Relaxed structures from a DFT study of gaseous AsO2; name: arsenic dioxide

They can include metastable forms and fragments. An ion may have rearranged or come apart. Learned potentials proposed many of the starting structures.

The neutral form of AsO2 (1 As and 2 O atoms, doublet), relaxed in ωB97X-D3(BJ):
3
pbc="F F F"
As 0.204 0.407 0.173
O -1.319 0.101 0.638
O 1.115 -0.508 -0.81

The cation of AsO2 (1 As and 2 O atoms, charge +1, singlet), relaxed in ωB97X-D3(BJ):
3
pbc="F F F"
As 0.405 0.86 0.356
O -0.846 -0.3 0.241
O 0.441 -0.56 -0.597

The anion of AsO2 (1 As and 2 O atoms, charge -1, singlet), relaxed in ωB97X-D3(BJ):
3
pbc="F F F"
As -0.499 0.109 -0.313
O 0.65 1.261 -0.024
O -0.15 -1.37 0.337
